Relaxed crystal structures

CsAg2Cl3 (Immm), relaxed in r2SCAN+rVV10:
{"group": "Immm", "cell": {"a": 4.416, "b": 5.539, "c": 13.489}, "sites": [["Cs", "2a", 0, 0, 0], ["Ag", "4i", 0, 0, 0.3099], ["Cl", "2c", 0.5, 0.5, 0], ["Cl", "4j", 0.5, 0, 0.2042]]}

Ba2AgO2Cl (R-3m), relaxed in r2SCAN+rVV10:
{"group": "R-3m", "cell": {"a": 4.23, "c": 29.702}, "sites": [["Ag", "3a", 0, 0, 0], ["Ba", "6c", 0, 0, 0.2416], ["O", "6c", 0, 0, 0.068], ["Cl", "3b", 0, 0, 0.5]]}

KAg2Cl3 (Immm), relaxed in r2SCAN+rVV10:
{"group": "Immm", "cell": {"a": 3.864, "b": 5.411, "c": 14.003}, "sites": [["K", "2a", 0, 0, 0], ["Ag", "4i", 0, 0, 0.316], ["Cl", "2c", 0.5, 0.5, 0], ["Cl", "4j", 0.5, 0, 0.1824]]}

KCu2Cl3 (Immm), relaxed in r2SCAN+rVV10:
{"group": "Immm", "cell": {"a": 3.921, "b": 5.475, "c": 11.891}, "sites": [["K", "2a", 0, 0, 0], ["Cu", "4i", 0, 0, 0.3084], ["Cl", "2c", 0.5, 0.5, 0], ["Cl", "4j", 0.5, 0, 0.208]]}

KAg2Cl3 (P-3m1), relaxed in r2SCAN+rVV10:
{"group": "P-3m1", "cell": {"a": 4.1, "c": 9.615}, "sites": [["K", "1a", 0, 0, 0], ["Ag", "2d", "1/3", "2/3", 0.6497], ["Cl", "2d", "1/3", "2/3", 0.1985], ["Cl", "1b", 0, 0, 0.5]]}
